Relaxed surfaces of Si18C20Al5N4P (Pm)

Miller indices refer to the conventional cell with roughly a = 5.3 Å, b = 6.2 Å, c = 15.1 Å, beta = 90.0°. A slab's termination, or an adsorbate's site, needn't be the most stable one. Unless it was free, the lattice is the bulk crystal's, which may come from another functional.

A (010) slab (10 Al, 40 C, 8 N, 2 P and 36 Si atoms), relaxed in r2SCAN with the first 48 atoms held:
96
Lattice="5.3391 0 0 0.0042 15.1273 0 0 0 24.7578" pbc="T T F"
Si 0.004 0.01 10.043
C 1.776 0.655 10.043
Si 1.778 2.527 10.043
C 3.559 3.152 10.043
Si 3.56 5.025 10.043
C 5.335 5.655 10.043
Si 5.307 7.543 10.043
C 3.536 8.188 10.043
Al 3.561 10.184 10.043
N 1.775 10.832 10.043
Si 1.803 12.659 10.043
C 0.027 13.234 10.043
C 2.704 13.256 11.519
C 4.451 0.647 11.582
Si 4.45 2.521 11.583
C 0.888 3.162 11.592
Si 0.897 5.04 11.576
C 2.673 5.658 11.584
Si 2.684 7.548 11.585
C 0.865 8.148 11.631
Al 0.894 10.172 11.599
N 4.455 10.852 11.582
Si 4.442 12.669 11.583
Si 2.678 15.122 11.574
Si 5.328 -0.001 13.127
C 1.782 0.629 13.127
Si 1.782 2.514 13.127
C 3.567 3.157 13.127
Si 3.549 5.035 13.127
C 0.003 5.713 13.127
P 0.005 7.559 13.127
C 3.635 8.151 13.127
Al 3.57 10.175 13.127
N 1.794 10.735 13.127
Al 1.784 12.645 13.127
C 5.258 13.261 13.127
C 0.865 8.148 14.622
C 4.451 0.647 14.671
Si 4.45 2.521 14.67
C 0.888 3.162 14.662
Si 0.897 5.04 14.678
C 2.673 5.658 14.669
Si 2.684 7.548 14.668
Al 0.894 10.172 14.654
N 4.455 10.852 14.671
Si 4.442 12.669 14.67
C 2.704 13.256 14.734
Si 2.678 15.122 14.679
N 1.827 10.782 6.936
C 5.256 13.32 6.939
C 1.744 0.664 6.957
C 3.548 3.178 6.959
C 3.665 8.206 7
Al 1.654 12.57 7.018
C 5.264 5.794 7.112
Al 3.446 10.094 7.113
Si 1.96 2.391 7.191
Si 3.692 4.909 7.193
Si 0.142 15.027 7.178
P 5.126 7.459 7.289
Al 0.9 10.198 8.41
Si 4.435 12.689 8.441
C 4.422 0.666 8.496
Si 4.452 2.524 8.454
C 0.872 3.187 8.465
Si 0.907 5.047 8.506
C 2.649 5.687 8.482
Si 2.687 7.571 8.457
C 0.9 8.177 8.466
N 4.467 10.875 8.484
C 2.695 13.267 8.524
Si 2.664 15.122 8.451
C 1.754 0.664 16.234
C 3.539 3.179 16.234
C 5.319 5.684 16.229
C 3.567 8.205 16.209
Al 3.534 10.169 16.248
N 1.775 10.879 16.234
C 0.032 13.275 16.244
Si 5.327 0.037 16.273
Si 1.777 2.543 16.268
Si 3.564 5.057 16.254
Si 5.332 7.58 16.278
Si 1.794 12.671 16.253
Si 4.629 2.423 17.517
Si 1.055 4.93 17.528
Si 2.449 7.465 17.476
Si 4.281 12.569 17.54
Si 2.852 15.058 17.524
Al 0.725 10.077 17.583
C 0.872 3.182 17.748
C 2.629 5.725 17.688
C 0.885 8.229 17.742
N 4.469 10.92 17.707
C 2.691 13.312 17.747
C 4.433 0.683 17.768

A (010) slab (10 Al, 40 C, 8 N, 2 P and 36 Si atoms), relaxed in r2SCAN with the first 48 atoms held:
96
Lattice="5.3391 0 0 0.0042 15.1273 0 0 0 24.7774" pbc="T T F"
Si 5.328 -0.001 10.043
C 1.782 0.629 10.043
Si 1.782 2.514 10.043
C 3.567 3.157 10.043
Si 3.549 5.035 10.043
C 0.003 5.713 10.043
P 0.005 7.559 10.043
C 3.635 8.151 10.043
Al 3.57 10.175 10.043
N 1.794 10.735 10.043
Al 1.784 12.645 10.043
C 5.258 13.261 10.043
C 0.865 8.148 11.539
C 4.451 0.647 11.588
Si 4.45 2.521 11.587
C 0.888 3.162 11.578
Si 0.897 5.04 11.594
C 2.673 5.658 11.586
Si 2.684 7.548 11.585
Al 0.894 10.172 11.571
N 4.455 10.852 11.588
Si 4.442 12.669 11.587
Si 2.678 15.122 11.596
C 2.704 13.256 11.651
Si 0.004 0.01 13.127
C 1.776 0.655 13.127
Si 1.778 2.527 13.127
C 3.559 3.152 13.127
Si 3.56 5.025 13.127
C 5.335 5.655 13.127
Si 5.307 7.543 13.127
C 3.536 8.188 13.127
Al 3.561 10.184 13.127
N 1.775 10.832 13.127
Si 1.803 12.659 13.127
C 0.027 13.234 13.127
C 2.704 13.256 14.603
C 4.451 0.647 14.666
Si 4.45 2.521 14.667
C 0.888 3.162 14.675
Si 0.897 5.04 14.659
C 2.673 5.658 14.667
Si 2.684 7.548 14.668
C 0.865 8.148 14.714
Al 0.894 10.172 14.683
N 4.455 10.852 14.666
Si 4.442 12.669 14.666
Si 2.678 15.122 14.658
C 1.751 0.711 6.938
C 3.552 8.235 6.947
C 3.542 3.183 6.963
C 5.301 5.726 7.021
N 1.786 10.885 7.011
C 0.038 13.31 6.992
Al 3.402 10.088 7.126
Si 1.952 2.438 7.197
Si 3.728 4.922 7.18
Si 5.107 7.457 7.22
Si 1.62 12.549 7.172
Si 0.187 15.057 7.19
Si 2.662 0.029 8.411
Si 4.45 2.541 8.443
Si 2.698 7.577 8.433
C 2.724 13.294 8.365
C 4.427 0.67 8.477
C 0.868 3.198 8.49
Si 0.903 5.07 8.454
C 2.659 5.688 8.479
Al 0.871 10.157 8.486
N 4.451 10.879 8.477
Si 4.447 12.678 8.459
C 0.885 8.16 8.558
C 1.764 0.64 16.239
C 3.545 3.192 16.225
Si 3.563 5.06 16.238
C 5.329 5.739 16.231
C 3.659 8.177 16.232
N 1.789 10.769 16.235
C 5.26 13.289 16.234
Si 5.316 0.022 16.278
Si 1.785 2.527 16.263
P 0.029 7.581 16.259
Al 3.548 10.179 16.254
Al 1.771 12.668 16.292
Si 4.627 2.43 17.507
Si 1.065 4.937 17.534
Si 2.492 7.437 17.476
Al 0.723 10.068 17.561
Si 4.247 12.577 17.573
Si 2.86 15.039 17.564
C 0.867 3.204 17.725
C 2.65 5.714 17.694
C 0.879 8.177 17.657
N 4.475 10.906 17.717
C 4.434 0.709 17.763
C 2.701 13.328 17.91

A (001) slab (5 Al, 20 C, 4 N, 1 P and 18 Si atoms), relaxed in r2SCAN with the first 16 atoms held:
48
Lattice="5.3391 0 0 0 6.1667 0 0 0 27.0636" pbc="T T F"
C 3.563 0 11.991
C 0.884 1.535 11.986
C 3.554 3.083 11.997
C 0.884 4.632 11.986
Si 1.778 0 12.634
Si 4.446 1.543 12.628
Si 1.773 3.083 12.621
Si 4.446 4.623 12.628
C 1.777 0 14.519
C 4.447 1.544 14.501
C 1.771 3.083 14.494
C 4.447 4.622 14.501
Si 5.324 0 15.15
Si 0 3.083 15.138
Si 2.669 1.552 15.153
Si 2.669 4.614 15.153
C 3.645 0 7.145
C 0.855 1.474 7.168
C 3.526 3.083 7.186
C 0.855 4.693 7.168
Si 2.67 1.507 7.511
Si 5.327 3.083 7.526
Si 2.67 4.66 7.511
P 5.331 0 7.623
C 5.335 0 9.493
C 2.667 1.542 9.518
C 5.337 3.083 9.516
C 2.667 4.625 9.518
Si 3.555 0 10.093
Si 0.887 1.544 10.09
Si 3.557 3.083 10.084
Si 0.887 4.623 10.09
C 5.267 0 17.019
C 2.687 1.6 17.044
C 2.687 4.567 17.044
C 0.03 3.083 17.052
Si 4.437 1.54 17.568
Si 1.807 3.083 17.638
Si 4.437 4.627 17.568
Al 1.774 0 17.683
N 4.445 1.533 19.361
N 4.445 4.634 19.361
N 1.809 3.083 19.539
N 1.784 0 19.746
Al 3.634 0 20.128
Al 3.661 3.083 20.1
Al 0.807 1.568 20.181
Al 0.807 4.599 20.181

A (110) slab (15 Al, 60 C, 12 N, 3 P and 54 Si atoms), relaxed in r2SCAN with the first 52 atoms held:
144
Lattice="8.1568 0 0 0.0027 15.1273 0 0 0 26.0217" pbc="T T F"
C 6.978 1.892 11.011
Si 7.017 7.583 10.967
C 6.999 9.471 10.989
Si 6.993 15.116 10.996
Si 0.59 2.457 11.32
N 0.581 4.274 11.33
Si 0.585 12.605 11.329
C 0.584 14.479 11.329
Al 2.328 4.951 11.672
C 2.285 6.975 11.722
Si 2.342 10.09 11.657
C 2.33 11.969 11.671
Si 4.086 0.003 12.012
Si 4.074 7.578 12.011
C 4.081 9.468 12.005
C 4.11 1.869 12.068
N 5.834 4.293 12.333
Si 5.832 12.598 12.336
C 5.834 14.471 12.335
Si 5.816 2.466 12.353
Al 7.587 4.954 12.685
C 7.63 6.977 12.685
Si 7.567 10.086 12.673
C 7.585 11.963 12.677
C 1.223 1.865 12.948
Si 1.175 0 13.003
P 1.167 7.567 13.013
C 1.168 9.413 13.012
Si 2.924 2.456 13.341
Si 2.919 12.605 13.349
N 2.916 4.273 13.352
C 2.919 14.478 13.351
Al 4.665 4.942 13.683
C 4.681 6.937 13.665
Si 4.665 10.101 13.684
C 4.667 11.974 13.683
Si 6.401 0.003 14.016
C 6.342 1.869 14
Si 6.405 7.577 14.03
C 6.411 9.467 14.021
Al 0.002 2.48 14.357
N 8.153 4.39 14.365
Si 0.003 12.611 14.358
C 0.004 14.496 14.358
C 1.734 6.977 14.643
Al 1.74 4.953 14.684
Si 1.756 10.086 14.704
C 1.749 11.963 14.687
C 3.483 1.891 15.047
Si 3.522 7.582 15.003
C 3.504 9.47 15.025
Si 3.498 15.115 15.033
C 2.37 1.81 7.024
Si 2.486 0.089 7.195
N 4.099 4.246 7.325
C 4.049 14.382 7.28
Si 3.887 2.602 7.485
Si 4.222 12.662 7.52
C 5.807 11.898 7.64
C 5.781 6.948 7.746
Al 5.614 5.063 7.804
Si 5.986 10.159 7.887
C 7.613 1.845 8.027
C 7.572 9.401 8.019
Si 7.618 0.123 8.149
C 1.112 14.404 8.142
Si 1.133 2.558 8.206
Si 7.331 7.663 8.228
N 1.179 4.267 8.327
C 2.852 11.805 8.45
Al 2.828 5.05 8.509
Si 1.223 12.631 8.493
C 3.003 7.026 8.724
Si 2.936 9.947 8.743
C 4.75 1.837 8.869
P 4.647 7.514 8.949
Si 4.686 15.111 8.874
C 4.677 9.375 8.953
Si 6.419 12.587 9.244
Si 6.433 2.477 9.267
N 6.416 4.267 9.301
C 6.407 14.452 9.283
Al 0.039 4.923 9.583
C 0.056 6.922 9.64
Si 0.016 10.058 9.626
C 8.153 11.95 9.633
C 1.662 1.867 9.931
Si 1.753 0.045 10.021
Si 1.783 7.55 9.975
C 1.733 9.448 10.014
Al 3.477 2.525 10.312
N 3.485 4.411 10.302
C 3.503 14.486 10.278
Si 3.517 12.611 10.367
C 5.244 6.998 10.641
C 5.255 11.967 10.628
Al 5.216 4.977 10.657
Si 5.26 10.082 10.691
Si 5.234 2.451 15.355
N 5.236 4.262 15.383
Si 5.275 12.62 15.366
C 5.24 14.504 15.36
Al 6.957 4.979 15.661
C 6.946 6.972 15.747
Si 7.026 10.125 15.689
C 7.004 11.989 15.708
Si 0.567 7.615 16.017
C 0.592 9.47 16.038
C 0.621 1.845 16.112
Si 0.545 15.075 16.108
N 2.334 4.264 16.385
Si 2.305 12.585 16.423
C 2.305 14.467 16.356
Si 2.323 2.421 16.461
C 4.153 6.933 16.706
Si 4.074 10.091 16.738
C 4.067 11.959 16.71
Al 4.08 4.932 16.794
C 5.84 1.844 17.052
P 5.83 7.564 17.087
C 5.812 9.398 17.052
Si 5.871 15.085 17.131
Si 7.512 2.43 17.191
C 7.557 14.498 17.376
N 7.605 4.184 17.518
Si 7.659 12.683 17.544
Al 1.128 4.969 17.563
C 1.168 11.966 17.678
C 1.232 6.874 17.8
Si 2.883 7.704 17.822
Si 1.23 10.173 17.832
Si 3.084 0.083 17.858
C 2.894 9.417 17.949
C 2.798 1.803 18.092
Si 4.882 12.733 18.181
Al 4.507 2.524 18.324
N 4.661 4.31 18.424
C 4.622 14.476 18.383
Al 6.235 5.084 18.533
Si 6.626 10.226 18.533
C 6.427 6.944 18.599
C 6.373 11.943 18.693
Si 8.024 7.714 18.75
C 8.145 9.419 18.977

A (100) slab (10 Al, 40 C, 8 N, 2 P and 36 Si atoms), relaxed in r2SCAN with the first 40 atoms held:
96
Lattice="6.1667 0 0 0 15.1273 0 0 0 24.6564" pbc="T T F"
C 3.083 6.938 10.528
Si 0 10.091 10.542
Al 3.083 4.943 10.553
Al 0 4.951 10.562
C 0 6.975 10.628
Si 3.083 10.101 10.554
C 0 11.969 10.561
C 3.083 11.975 10.552
Si 1.544 2.457 11.433
Si 4.623 2.457 11.433
N 1.544 4.274 11.447
N 4.622 4.274 11.447
Si 1.543 12.606 11.444
Si 4.623 12.606 11.444
C 1.544 14.479 11.446
C 4.622 14.479 11.446
C 0 1.865 12.249
Si 0 0 12.322
P 0 7.567 12.336
Si 3.083 7.583 12.299
C 0 9.413 12.335
C 3.083 9.47 12.328
Si 3.083 15.115 12.338
C 3.083 1.892 12.357
Al 1.527 4.953 13.225
Al 4.639 4.953 13.225
C 1.495 6.977 13.197
C 4.671 6.977 13.197
Si 1.551 10.086 13.229
Si 4.616 10.086 13.229
C 1.535 11.963 13.221
C 4.632 11.963 13.221
Al 0 2.48 14.114
Si 3.083 2.466 14.133
N 3.083 4.293 14.106
N 0 4.39 14.124
Si 0 12.611 14.115
Si 3.083 12.598 14.111
C 0 14.496 14.115
C 3.083 14.471 14.109
P 0 7.659 6.987
C 3.083 9.439 7.136
Si 3.083 7.732 7.254
C 0 9.343 7.27
C 1.502 6.928 7.83
C 4.665 6.928 7.83
Si 1.555 10.166 7.838
Si 4.612 10.166 7.838
C 1.532 11.966 8.009
C 4.635 11.966 8.009
Al 1.537 5.026 8.088
Al 4.63 5.026 8.088
N 0 4.224 8.64
Si 0 12.736 8.631
N 3.083 4.203 8.652
Si 3.083 12.661 8.667
Al 0 2.237 8.8
Si 3.083 2.283 8.793
C 0 14.598 8.795
C 3.083 14.499 8.88
Si 1.534 15.095 9.621
Si 4.632 15.095 9.621
C 1.607 1.848 9.699
C 4.56 1.848 9.699
Si 1.542 7.612 9.706
Si 4.624 7.612 9.706
C 1.539 9.461 9.682
C 4.628 9.461 9.682
Si 1.552 0.048 14.98
Si 4.614 0.048 14.98
C 1.603 1.85 15.034
C 4.564 1.85 15.034
Si 1.538 7.553 15.032
Si 4.628 7.553 15.032
C 1.544 9.442 14.95
C 4.623 9.442 14.95
C 0 7.047 15.828
C 3.083 6.988 15.759
Si 3.083 9.863 15.823
Si 0 9.816 15.86
C 0 11.803 16.02
C 3.083 11.812 16.019
Al 0 5.008 16.066
Al 3.083 4.998 16.086
Si 1.538 12.602 16.575
Si 4.628 12.602 16.575
N 1.54 4.269 16.727
N 4.627 4.269 16.727
Si 1.548 2.585 16.837
Si 4.618 2.585 16.837
C 1.547 14.374 16.897
C 4.62 14.374 16.897
Si 0 0.097 17.489
C 0 1.805 17.47
C 3.083 1.802 17.512
Si 3.083 0.088 17.556

A (010) slab (20 Al, 80 C, 16 N, 4 P and 72 Si atoms), relaxed in r2SCAN:
192
Lattice="10.6781 0 0 0.0042 15.1273 0 0 0 26.2533" pbc="T T F"
C 1.731 0.741 6.931
C 3.557 3.193 6.955
C 5.341 5.726 7.033
C 3.577 8.233 6.977
N 1.763 10.876 6.971
C 0.017 13.33 6.981
Si 1.99 2.452 7.145
Al 3.338 10.061 7.117
Si 1.567 12.524 7.114
Si 3.785 4.905 7.175
Si 5.112 7.433 7.242
Si 0.197 15.053 7.18
C 2.747 13.306 8.244
Si 2.772 0.066 8.326
Si 4.607 2.449 8.33
C 0.774 3.293 8.319
C 9.692 0.719 8.382
Si 6.361 4.957 8.361
Si 2.637 7.597 8.427
Al 0.728 10.081 8.367
N 4.503 10.925 8.393
Si 9.661 12.599 8.356
C 7.985 13.299 8.389
C 4.461 0.65 8.488
C 6.272 3.17 8.51
C 2.683 5.698 8.452
C 6.265 8.177 8.534
N 9.761 10.88 8.508
C 8.018 5.7 8.59
C 0.895 8.127 8.609
Si 9.845 2.494 8.696
Si 1.007 5.077 8.688
Al 6.141 10.105 8.714
Si 4.334 12.654 8.683
Si 8.046 15.002 8.663
Si 7.956 7.416 8.758
Si 5.281 0.046 9.971
C 1.769 0.622 9.978
C 7.092 0.645 10.048
Si 7.088 2.537 9.978
C 3.592 3.162 10.001
Si 8.906 5.062 10.036
P 0.071 7.596 10.013
C 3.654 8.142 10.047
Al 8.928 10.204 9.971
N 1.775 10.745 9.972
Al 1.731 12.632 9.994
Al 7.114 12.671 9.982
C 10.554 13.27 9.985
Si 1.859 2.495 10.086
C 8.901 3.178 10.069
Si 3.604 5.025 10.057
C 0.016 5.735 10.077
C 5.37 5.719 10.052
P 5.337 7.523 10.105
C 9.019 8.181 10.06
Al 3.503 10.136 10.086
N 7.121 10.758 10.067
C 5.245 13.285 10.062
Si 10.678 15.106 10.061
Al 0.881 10.177 11.518
Si 2.67 0.005 11.567
C 4.446 0.646 11.587
C 9.77 0.652 11.574
Si 4.461 2.522 11.558
Si 9.793 2.52 11.618
C 0.894 3.159 11.562
C 6.243 3.157 11.584
Si 0.922 5.041 11.624
Si 6.261 5.036 11.579
C 2.686 5.664 11.574
C 8.044 5.657 11.608
Si 8.05 7.547 11.607
Si 2.69 7.558 11.584
C 0.879 8.157 11.566
C 6.234 8.156 11.551
Al 6.237 10.178 11.617
N 4.449 10.857 11.577
N 9.78 10.862 11.581
Si 4.423 12.67 11.612
Si 9.76 12.668 11.554
C 2.681 13.26 11.604
Si 7.989 15.118 11.605
C 8.013 13.255 11.651
Si 5.328 0.013 13.123
Si 10.667 0.013 13.13
C 1.765 0.652 13.109
C 7.104 0.652 13.145
Si 1.785 2.525 13.135
Si 7.124 2.525 13.119
C 3.566 3.152 13.112
C 8.905 3.152 13.141
Si 3.581 5.029 13.114
Si 8.92 5.029 13.14
C 0.016 5.656 13.136
C 5.355 5.656 13.118
Si 5.33 7.549 13.13
Si 10.669 7.549 13.124
C 3.56 8.193 13.119
C 8.899 8.193 13.134
Al 3.56 10.185 13.143
Al 8.899 10.185 13.111
N 1.772 10.842 13.095
Si 1.785 12.663 13.109
Si 7.124 12.663 13.145
C 0.006 13.238 13.11
C 5.345 13.238 13.143
N 7.111 10.842 13.159
Si 4.454 2.52 14.635
Si 6.261 5.041 14.629
C 2.705 5.657 14.645
Si 2.711 7.547 14.646
Al 0.898 10.178 14.636
Si 9.762 12.67 14.642
C 2.674 13.255 14.602
C 8.02 13.26 14.65
Si 2.65 15.118 14.648
Si 8.009 0.005 14.687
C 9.785 0.646 14.666
C 4.431 0.652 14.679
Si 9.8 2.522 14.696
C 0.903 3.157 14.669
C 6.233 3.159 14.692
Si 0.922 5.036 14.675
C 8.025 5.664 14.679
Si 8.029 7.558 14.669
C 0.895 8.156 14.702
C 6.218 8.157 14.687
Al 6.22 10.177 14.735
N 4.441 10.862 14.673
N 9.788 10.857 14.676
Si 4.421 12.668 14.7
P 10.676 7.523 16.148
C 1.752 0.645 16.206
Si 7.198 2.495 16.167
C 3.562 3.178 16.184
Si 8.943 5.025 16.196
Si 3.567 5.062 16.218
C 0.031 5.719 16.201
C 5.355 5.735 16.176
P 5.41 7.596 16.24
C 8.993 8.142 16.207
C 3.68 8.181 16.193
Al 8.842 10.136 16.168
N 1.782 10.758 16.186
C 10.584 13.285 16.191
Si 5.339 15.106 16.193
Si 10.62 0.046 16.283
C 7.108 0.622 16.275
Si 1.749 2.537 16.275
C 8.931 3.162 16.252
Al 3.589 10.204 16.282
N 7.114 10.745 16.281
Al 7.07 12.632 16.259
Al 1.775 12.671 16.271
C 5.215 13.27 16.269
Si 2.617 7.416 17.495
Al 0.802 10.105 17.539
Si 4.506 2.494 17.558
Si 6.346 5.077 17.566
C 6.234 8.127 17.644
Si 9.674 12.654 17.57
Si 2.707 15.002 17.59
C 0.933 3.17 17.744
C 2.679 5.7 17.664
C 0.926 8.177 17.719
N 4.422 10.88 17.745
C 9.8 0.65 17.766
C 8.022 5.698 17.801
Si 7.976 7.597 17.826
Si 8.111 0.066 17.927
C 4.352 0.719 17.871
Si 9.946 2.449 17.923
C 6.113 3.293 17.935
Si 1.022 4.957 17.892
Al 6.067 10.081 17.886
N 9.842 10.925 17.86
Si 4.322 12.599 17.897
C 2.646 13.299 17.865
C 8.086 13.306 18.009
Si 10.451 7.433 19.011
Si 7.329 2.452 19.108
Si 9.124 4.905 19.078
Al 8.677 10.061 19.136
Si 6.906 12.524 19.139
Si 5.536 15.053 19.073
C 0.002 5.726 19.22
C 7.07 0.741 19.322
C 8.896 3.193 19.298
C 8.916 8.233 19.276
N 7.102 10.876 19.282
C 5.356 13.33 19.272
